Relaxed structures: R-3m CuGaO2(01-12) on Fm-3m PbSe(100)

2 cells of CuGaO2(01-12) on 2 of PbSe(100), with [01-1-1] along [001]; the film is strained by +3.8% and +2.8% in the plane and −2.6% along its normal. The learned potential PET-MAD placed the film on the substrate, for up to three pairs of terminations. DFT then relaxed up to 6 Å on each side of the interface, with the rest of the substrate held and the rest of the film rigid, and the same atoms of each slab alone.

The strained slab of R-3m CuGaO2(01-12) alone (18 Cu, 18 Ga and 36 O atoms), relaxed in r2SCAN+rVV10:
72
Lattice="4.3452 4.3452 0 -4.3452 4.3452 0 0 0 33.6" pbc="T T F"
O 2.031 4.367 6.859
O -0.141 6.54 6.859
Cu -1.029 1.306 7.338
Cu -3.201 3.478 7.338
Ga 2.391 2.554 7.358
Ga 0.218 4.727 7.358
O 0.297 2.631 7.654
O -1.876 4.803 7.654
O 2.501 2.663 9.259
O 0.328 4.835 9.259
Ga 0.518 2.852 9.621
Ga -1.655 5.025 9.621
Cu 3.788 3.949 9.696
Cu 1.615 6.122 9.696
O 0.732 0.893 10.085
O -1.441 3.065 10.085
O 0.803 3.139 11.538
O -1.369 5.311 11.538
Ga 1.011 1.171 12.006
Ga -1.162 3.344 12.006
Cu 2.095 4.431 12.007
Cu -0.077 6.604 12.007
O -0.953 1.374 12.502
O -3.125 3.547 12.502
O 1.352 1.525 13.901
O -0.821 3.697 13.901
Ga -0.608 1.724 14.397
Cu 2.649 2.812 14.398
Ga -2.781 3.897 14.397
Cu 0.476 4.985 14.398
O 3.946 4.1 14.894
O 1.773 6.273 14.894
O -0.268 2.078 16.292
O -2.44 4.25 16.292
Ga -0.055 0.105 16.789
Ga -2.228 2.278 16.789
Cu 1.03 3.365 16.79
Cu -1.143 5.538 16.79
O 2.327 4.653 17.285
O 0.154 6.826 17.285
O 0.286 0.459 18.684
O -1.887 2.631 18.684
Cu 1.583 1.746 19.181
Cu -0.59 3.919 19.181
Ga 2.671 5.003 19.18
Ga 0.498 7.176 19.18
O 2.88 3.034 19.677
O 0.708 5.207 19.677
O 3.012 5.357 21.075
O 0.839 7.53 21.075
Cu -0.036 2.299 21.573
Ga 3.224 3.384 21.572
Cu -2.209 4.472 21.573
Ga 1.052 5.557 21.572
O 1.261 3.588 22.068
O -0.912 5.76 22.068
O 3.514 3.672 23.492
O 1.342 5.844 23.492
Cu 0.458 0.611 23.897
Cu -1.714 2.784 23.897
Ga 1.557 3.887 23.978
Ga -0.616 6.059 23.978
O 1.744 1.899 24.338
O -0.428 4.072 24.338
O 1.777 4.106 25.938
O -0.395 6.279 25.938
Ga 1.856 2.008 26.242
Ga -0.317 4.181 26.242
Cu 3.105 5.43 26.258
Cu 0.932 7.603 26.258
O 0.045 2.37 26.751
O -2.128 4.542 26.751
